Relaxed structures from a DFT study of the gas-phase ligand exchange ReCl5 + AlH3 → ReHCl4 + AlH2Cl

They can include metastable forms and fragments. Learned potentials proposed many of the starting structures.

A free molecule (5 Cl and 1 Re atoms, triplet), relaxed in ωB97X-D3(BJ):
6
pbc="F F F"
Re -0.001 0 0
Cl 0.3 1.423 1.773
Cl 0.173 -1.723 1.354
Cl 1.794 0.824 -0.964
Cl -0.297 -1.423 -1.775
Cl -1.969 0.899 -0.388

A free molecule (5 Cl and 1 Re atoms, singlet), relaxed in ωB97X-D3(BJ):
6
pbc="F F F"
Re 0.002 0.001 -0.001
Cl 2.041 -0.483 0.658
Cl -0.306 1.582 -1.495
Cl 0.164 -1.556 -1.671
Cl -0.181 1.546 1.678
Cl -1.72 -1.089 0.83

A free molecule (4 Cl, 1 H and 1 Re atoms, triplet), relaxed in ωB97X-D3(BJ):
6
pbc="F F F"
Re 0.022 -0.018 0.001
Cl 0.809 -0.798 -1.896
Cl -1.607 -1.61 0.137
Cl 0.833 -0.495 1.988
Cl 1.201 1.928 -0.158
H -1.258 0.993 -0.072

A free molecule (4 Cl, 1 H and 1 Re atoms, singlet), relaxed in ωB97X-D3(BJ):
6
pbc="F F F"
Re 0.02 0.007 -0.022
Cl -0.766 0.57 -1.994
Cl -0.248 2.096 0.843
Cl -0.12 -2.227 -0.439
Cl 2.162 -0.073 0.459
H -1.048 -0.372 1.152

The products' complex (1 Al, 5 Cl, 3 H and 1 Re atoms, triplet), relaxed in ωB97X-D3(BJ):
10
pbc="F F F"
Re -1.067 0.327 0.314
Cl -1.787 2.034 1.578
Cl 0.936 0.163 1.765
Cl -1.299 -1.939 0.549
Cl 2.763 0.664 -1.21
Cl -2.707 0.512 -1.192
Al 1.565 -0.701 -0.173
H 1.802 -2.238 -0.225
H -0.174 1.433 -0.49
H -0.034 -0.254 -0.915

An intermediate (1 Al, 5 Cl, 3 H and 1 Re atoms, triplet), relaxed in ωB97X-D3(BJ):
10
pbc="F F F"
Re 0.078 -0.077 1.099
Cl -0.365 1.638 2.48
Cl 0.596 -1.543 2.714
Cl 2.103 0.757 0.583
Cl 0.504 -1.791 -0.64
Cl -2.11 -0.502 0.793
Al -0.099 0.025 -1.822
H -1.556 -0.127 -2.386
H 1.145 0.68 -2.522
H -0.296 0.94 -0.3
